Relaxed surfaces of HfBe2 (P6/mmm)

Miller indices refer to the conventional cell with roughly a = 3.8 Å, c = 3.1 Å. A slab's termination, or an adsorbate's site, needn't be the most stable one. Unless it was free, the lattice is the bulk crystal's, which may come from another functional.

A (10-11) slab (14 Be and 7 Hf atoms), relaxed in PBEsol:
21
Lattice="3.7603 0 0 1.8801 4.5259 0 0 0 29.3232" pbc="T T F"
Hf 3.76 2.401 7.835
Be 1.88 0.576 7.997
Be 1.88 4.22 8.456
Be 1.88 2.257 9.575
Be 3.76 1.419 10.27
Hf 3.76 4.049 10.331
Be 3.76 0.197 12.067
Hf 1.88 2.047 12.333
Be 3.76 3.984 12.896
Be 3.76 2.343 14.314
Hf 1.88 4.205 14.662
Be 1.88 1.542 15.01
Be 3.76 4.427 16.427
Hf 3.76 1.838 16.99
Be 1.88 3.688 17.256
Hf 3.76 4.362 18.992
Be 1.88 2.466 19.053
Be 3.76 1.627 19.749
Be 1.88 4.19 20.867
Be 3.76 3.309 21.326
Hf 1.88 1.484 21.488

A (0001) slab (10 Be and 5 Hf atoms), relaxed in PBEsol with the first 6 atoms held:
15
Lattice="3.7603 0 0 -1.8801 3.2565 0 0 0 29.1441" pbc="T T F"
Hf 0 0 12.215
Be 1.88 1.086 13.786
Be 0 2.171 13.786
Hf 0 0 15.358
Be 1.88 1.086 16.929
Be 0 2.171 16.929
Be 1.88 1.086 7.63
Be 0 2.171 7.63
Hf 0 0 9.059
Be 1.88 1.086 10.65
Be 0 2.171 10.65
Hf 0 0 18.504
Be 1.88 1.086 20.128
Be 0 2.171 20.128
Hf 0 0 21.582

A (11-22) slab (40 Be and 20 Hf atoms), relaxed in PBEsol:
60
Lattice="4.9009 0 0 0 13.026 0 0 0 27.058" pbc="T T F"
Hf 0.268 0 7.588
Be 2.758 1.042 7.942
Be 2.758 11.984 7.942
Hf 3.616 3.367 8.715
Hf 3.616 9.659 8.715
Be 1.139 2.174 8.83
Be 1.139 10.852 8.83
Be 1.232 4.241 9.136
Be 1.232 8.785 9.136
Be 4.275 1.089 9.714
Be 4.275 11.937 9.714
Hf 2.138 6.513 9.826
Hf 1.771 0 10.11
Be 4.616 5.434 10.146
Be 4.616 7.592 10.146
Be 2.863 2.202 10.966
Be 2.876 4.346 10.981
Be 2.876 8.68 10.981
Be 2.863 10.824 10.966
Hf 0.38 3.139 11.223
Hf 0.38 9.887 11.223
Be 1.39 5.427 12.112
Be 1.39 7.599 12.112
Hf 4.047 0 12.26
Hf 3.84 6.513 12.438
Be 1.672 1.112 12.457
Be 1.672 11.914 12.457
Be 0.139 2.147 13.529
Hf 2.589 3.36 13.529
Be 0.139 4.383 13.529
Be 0.139 8.643 13.529
Hf 2.589 9.666 13.529
Be 0.139 10.879 13.529
Be 3.506 1.112 14.601
Hf 1.338 6.513 14.62
Be 3.506 11.914 14.601
Hf 1.131 0 14.798
Be 3.788 5.427 14.946
Be 3.788 7.599 14.946
Hf 4.798 3.139 15.835
Hf 4.798 9.887 15.835
Be 2.316 2.202 16.092
Be 2.302 4.346 16.077
Be 2.302 8.68 16.077
Be 2.316 10.824 16.092
Hf 3.407 0 16.948
Be 0.562 5.434 16.912
Be 0.562 7.592 16.912
Hf 3.04 6.513 17.232
Be 0.904 1.089 17.344
Be 0.904 11.937 17.344
Be 3.946 4.241 17.922
Be 3.946 8.785 17.922
Be 4.039 2.174 18.228
Be 4.039 10.852 18.228
Hf 1.562 3.367 18.343
Hf 1.562 9.659 18.343
Be 2.42 1.042 19.116
Be 2.42 11.984 19.116
Hf 0.009 0 19.47

A (10-12) slab (40 Be and 20 Hf atoms), relaxed in PBEsol:
60
Lattice="3.7603 0 0 0 14.4636 0 0 0 29.1537" pbc="T T F"
Hf 0 14.349 7.802
Be 0 10.14 8.128
Be 0 2.635 8.321
Be 1.88 9.119 8.541
Be 1.88 1.687 8.635
Hf 1.88 4.331 8.946
Hf 1.88 11.694 8.891
Be 1.88 7.034 9.535
Be 1.88 14.18 9.473
Be 0 5.996 9.925
Be 0 13.206 10.036
Hf 0 8.635 10.252
Hf 0 1.274 10.453
Be 0 3.945 10.691
Be 0 11.224 10.739
Be 1.88 2.973 11.176
Be 1.88 10.291 11.224
Hf 1.88 5.591 11.7
Hf 1.88 12.888 11.821
Be 1.88 8.289 12.082
Be 1.88 1.094 12.348
Be 0 7.32 12.59
Be 0 0.071 12.749
Hf 0 9.971 13.126
Hf 0 2.772 13.159
Be 0 5.377 13.592
Be 0 12.603 13.708
Be 1.88 11.604 14.106
Be 1.88 4.431 14.153
Hf 1.88 7.075 14.496
Hf 1.88 14.219 14.657
Be 1.88 2.399 15.001
Be 1.88 9.69 15.048
Be 0 8.691 15.445
Be 0 1.454 15.561
Hf 0 4.059 15.994
Hf 0 11.323 16.028
Be 0 6.76 16.405
Be 0 13.974 16.564
Be 1.88 5.736 16.806
Be 1.88 13.005 17.071
Hf 1.88 8.406 17.333
Hf 1.88 1.239 17.454
Be 1.88 11.003 17.93
Be 1.88 3.857 17.978
Be 0 10.07 18.414
Be 0 2.886 18.463
Hf 0 5.556 18.701
Hf 0 12.659 18.902
Be 0 8.088 19.117
Be 0 0.835 19.229
Be 1.88 14.26 19.619
Be 1.88 7.114 19.681
Hf 1.88 2.499 20.208
Hf 1.88 9.6 20.263
Be 1.88 5.143 20.519
Be 1.88 12.175 20.613
Be 0 4.196 20.832
Be 0 11.154 21.025
Hf 0 6.945 21.351
